Relaxed structures: MgZn2Al2

In MgZn2Al2, one Zn atom in 10 was replaced by Ni or Ag. All runs used one cell of 25 atoms, in which the atoms and the lattice relaxed.

MgZn2Al2 (I4/mmm), relaxed in GAM (VASP):
{"group": "I4/mmm", "cell": {"a": 3.812, "c": 12.086}, "sites": [["Al", "4d", 0, 0.5, 0.25], ["Mg", "2a", 0, 0, 0], ["Zn", "4e", 0, 0, 0.4003]]}

MgZn2Al2 (I4/mmm), relaxed in HSE06 (our DFT code):
{"group": "I4/mmm", "cell": {"a": 3.907, "c": 11.818}, "sites": [["Al", "4d", 0, 0.5, 0.25], ["Mg", "2a", 0, 0, 0], ["Zn", "4e", 0, 0, 0.3977]]}

Ni substituting for Zn in MgZn2Al2 (I4/mmm), 1 in 10, relaxed in r2SCAN (our DFT code):
{"group": "I4", "cell": {"a": 8.621, "c": 11.645}, "sites": [["Al", "4b", 0, 0.5, 0.0501], ["Al", "8c", 0.0986, 0.1954, 0.5364], ["Al", "8c", 0.1044, 0.1983, 0.0547], ["Mg", "2a", 0, 0, 0.799], ["Mg", "8c", 0.0919, 0.7178, 0.3093], ["Ni", "2a", 0, 0, 0.4096], ["Zn", "2a", 0, 0, 0.2042], ["Zn", "8c", 0.0901, 0.7045, 0.901], ["Zn", "8c", 0.0922, 0.7068, 0.6954]]}

Ni substituting for Zn in MgZn2Al2 (I4/mmm), 1 in 10, relaxed in PBEsol (our DFT code):
{"group": "I4", "cell": {"a": 8.605, "c": 11.628}, "sites": [["Al", "4b", 0, 0.5, 0.0513], ["Al", "8c", 0.0985, 0.1958, 0.5359], ["Al", "8c", 0.1052, 0.1981, 0.0554], ["Mg", "2a", 0, 0, 0.8], ["Mg", "8c", 0.0925, 0.7169, 0.3077], ["Ni", "2a", 0, 0, 0.409], ["Zn", "2a", 0, 0, 0.2046], ["Zn", "8c", 0.0889, 0.7041, 0.9011], ["Zn", "8c", 0.0918, 0.7081, 0.6958]]}

Ni substituting for Zn in MgZn2Al2 (I4/mmm), 1 in 10, relaxed in HSE06 (our DFT code):
{"group": "I4", "cell": {"a": 8.636, "c": 11.92}, "sites": [["Al", "4b", 0, 0.5, 0.0494], ["Al", "8c", 0.0986, 0.1951, 0.5343], ["Al", "8c", 0.106, 0.1976, 0.0557], ["Mg", "2a", 0, 0, 0.7966], ["Mg", "8c", 0.0901, 0.7213, 0.3116], ["Ni", "2a", 0, 0, 0.4094], ["Zn", "2a", 0, 0, 0.2054], ["Zn", "8c", 0.087, 0.7059, 0.8999], ["Zn", "8c", 0.09, 0.7074, 0.6959]]}

Ag substituting for Zn in MgZn2Al2 (I4/mmm), 1 in 10, relaxed in r2SCAN (our DFT code):
{"group": "I4", "cell": {"a": 8.675, "c": 11.739}, "sites": [["Ag", "2a", 0, 0, 0.404], ["Al", "4b", 0, 0.5, 0.0502], ["Al", "8c", 0.0993, 0.2011, 0.047], ["Al", "8c", 0.1007, 0.2013, 0.5551], ["Mg", "2a", 0, 0, 0.8004], ["Mg", "8c", 0.0999, 0.7037, 0.2981], ["Zn", "2a", 0, 0, 0.1912], ["Zn", "8c", 0.1011, 0.6969, 0.6985], ["Zn", "8c", 0.1027, 0.697, 0.9023]]}

Ag substituting for Zn in MgZn2Al2 (I4/mmm), 1 in 10, relaxed in PBEsol (our DFT code):
{"group": "I4", "cell": {"a": 8.656, "c": 11.727}, "sites": [["Ag", "2a", 0, 0, 0.4041], ["Al", "4b", 0, 0.5, 0.0499], ["Al", "8c", 0.0994, 0.201, 0.047], ["Al", "8c", 0.1006, 0.2013, 0.5547], ["Mg", "2a", 0, 0, 0.7996], ["Mg", "8c", 0.0996, 0.7038, 0.299], ["Zn", "2a", 0, 0, 0.1919], ["Zn", "8c", 0.1011, 0.6968, 0.6986], ["Zn", "8c", 0.1023, 0.6973, 0.9018]]}

Ag substituting for Zn in MgZn2Al2 (I4/mmm), 1 in 10, relaxed in HSE06 (our DFT code):
{"group": "I4", "cell": {"a": 8.711, "c": 11.966}, "sites": [["Ag", "2a", 0, 0, 0.4036], ["Al", "4b", 0, 0.5, 0.0496], ["Al", "8c", 0.0993, 0.201, 0.0477], ["Al", "8c", 0.1009, 0.201, 0.5541], ["Mg", "2a", 0, 0, 0.7994], ["Mg", "8c", 0.0991, 0.7057, 0.2991], ["Zn", "2a", 0, 0, 0.1927], ["Zn", "8c", 0.1, 0.6971, 0.6988], ["Zn", "8c", 0.1017, 0.6978, 0.9016]]}
